Relaxed crystal structures

BaMg2 (P63/mmc), relaxed in PBE:
{"group": "P6_3/mmc", "cell": {"a": 6.657, "c": 10.567}, "sites": [["Ba", "4f", "1/3", "2/3", 0.0567], ["Mg", "2a", 0, 0, 0], ["Mg", "6h", 0.8383, 0.6766, 0.25]]}

KPb2 (P63/mmc), relaxed in PBE:
{"group": "P6_3/mmc", "cell": {"a": 6.8, "c": 10.993}, "sites": [["K", "4f", "1/3", "2/3", 0.0649], ["Pb", "2a", 0, 0, 0], ["Pb", "6h", 0.8338, 0.6676, 0.25]]}

KBi2 (P63/mmc), relaxed in PBE:
{"group": "P6_3/mmc", "cell": {"a": 6.707, "c": 11.385}, "sites": [["K", "4f", "1/3", "2/3", 0.0651], ["Bi", "2a", 0, 0, 0], ["Bi", "6h", 0.8315, 0.663, 0.25]]}

CsBi2 (P63/mmc), relaxed in PBE:
{"group": "P6_3/mmc", "cell": {"a": 6.996, "c": 11.415}, "sites": [["Cs", "4f", "1/3", "2/3", 0.061], ["Bi", "2a", 0, 0, 0], ["Bi", "6h", 0.8401, 0.6802, 0.25]]}

RbBi2 (P63/mmc), relaxed in PBE:
{"group": "P6_3/mmc", "cell": {"a": 6.784, "c": 11.515}, "sites": [["Rb", "4f", "1/3", "2/3", 0.0631], ["Bi", "2a", 0, 0, 0], ["Bi", "6h", 0.8335, 0.667, 0.25]]}

Cs2NaBi3 (P63/mmc), relaxed in PBE:
{"group": "P6_3/mmc", "cell": {"a": 7.171, "c": 11.295}, "sites": [["Cs", "4f", "1/3", "2/3", 0.0568], ["Na", "2a", 0, 0, 0], ["Bi", "6h", 0.8539, 0.7078, 0.25]]}

Cs2CaBi3 (P63/mmc), relaxed in PBE:
{"group": "P6_3/mmc", "cell": {"a": 7.319, "c": 10.731}, "sites": [["Cs", "4f", "1/3", "2/3", 0.0626], ["Ca", "2a", 0, 0, 0], ["Bi", "6h", 0.8463, 0.6926, 0.25]]}

Cs2SrBi3 (P63/mmc), relaxed in PBE:
{"group": "P6_3/mmc", "cell": {"a": 7.272, "c": 10.94}, "sites": [["Cs", "4f", "1/3", "2/3", 0.0704], ["Sr", "2a", 0, 0, 0], ["Bi", "6h", 0.8206, 0.6412, 0.25]]}

K2CaBi3 (P63/mmc), no spin, relaxed in PBE:
{"group": "P6_3/mmc", "cell": {"a": 7.004, "c": 10.268}, "sites": [["K", "4f", "1/3", "2/3", 0.0641], ["Ca", "2a", 0, 0, 0], ["Bi", "6h", 0.8289, 0.6578, 0.25]]}

K2CaBi3 (P63/mmc), relaxed in PBE:
{"group": "P6_3/mmc", "cell": {"a": 7.004, "c": 10.268}, "sites": [["K", "4f", "1/3", "2/3", 0.0641], ["Ca", "2a", 0, 0, 0], ["Bi", "6h", 0.8289, 0.6578, 0.25]]}
